Relaxed point defects in LaCuO3 (R-3c)

Each is one defect in a periodic cell, named by the atoms that it adds and removes. Nearby atoms may have rearranged, and its site needn't be the most stable one. Unless it was free, the lattice is the bulk crystal's, which may come from another functional.

One O vacancy (Cu16La16O47), relaxed in r2SCAN+U:
79
Lattice="-5.5066 3.1792 8.7852 -5.5066 -3.1792 -8.7852 0 0 26.3555" pbc="T T T"
O -6.7 -2.112 -3.308
O -5.211 -1.614 -1.072
La -2.766 -1.574 -1.098
La -5.525 -3.16 1.103
O -3.941 -0.526 1.072
O -9.41 -0.446 1.175
O -6.692 -0.936 1.301
Cu -8.253 -1.533 2.249
O -4.277 -2.138 3.284
La -5.376 0 3.294
O -2.514 0 3.294
La -0.058 0 3.295
Cu -8.253 1.534 4.339
Cu -5.507 -3.177 4.4
O -6.692 0.936 5.287
O -9.41 0.446 5.414
O -5.763 -1.627 5.532
O -3.941 0.525 5.517
Cu -5.505 -0.009 6.571
O -4.286 -1.041 7.701
O -7.045 -0.505 7.67
O -1.524 -0.53 7.682
O -5.212 1.615 7.66
La -2.767 1.575 7.687
Cu -8.26 -1.57 8.787
Cu -2.752 -1.59 8.781
O -3.034 -0.051 9.847
O -6.727 -2.106 9.877
O -8.584 0.01 9.87
La -5.474 -0.012 9.882
O -6.7 2.113 9.897
Cu -8.247 1.577 10.971
O -5.205 -1.59 12.083
La -2.749 -1.568 12.07
O -7.036 0.524 12.082
O -4.256 1.136 12.101
O -1.58 0.633 12.172
Cu -5.498 0.006 13.18
O -6.73 -1.067 14.268
O -3.979 -0.551 14.276
O -9.482 -0.546 14.27
La -8.258 1.565 14.289
O -5.83 1.569 14.296
La -2.735 1.517 14.367
Cu -8.259 -1.589 15.378
Cu -5.493 3.168 15.359
O -4.288 -2.109 16.47
La -10.974 0 16.472
O -7.966 0.001 16.471
La -5.533 0 16.472
O -2.437 0 16.472
O -4.289 2.11 16.475
Cu -5.493 -3.168 17.586
O -5.829 -1.569 18.649
La -2.736 -1.517 18.578
La -8.258 -1.565 18.656
O -9.482 0.545 18.673
O -3.979 0.552 18.669
O -6.73 1.067 18.676
Cu -5.498 -0.005 19.764
O -4.256 -1.135 20.844
O -1.58 -0.632 20.773
O -7.036 -0.523 20.863
O -5.206 1.591 20.86
La -2.749 1.569 20.874
Cu -8.247 -1.577 21.974
O -8.585 -0.01 23.075
La -5.474 0.013 23.063
O -3.034 0.05 23.099
O -6.728 2.106 23.066
Cu -8.26 1.57 24.157
O -4.286 1.043 25.245
O -7.045 0.505 25.274
O -1.524 0.531 25.263
Cu -5.505 0.009 26.373
O -5.764 1.626 27.413
Cu -5.507 3.177 28.545
O -4.278 2.138 29.661
La -5.526 3.16 31.842
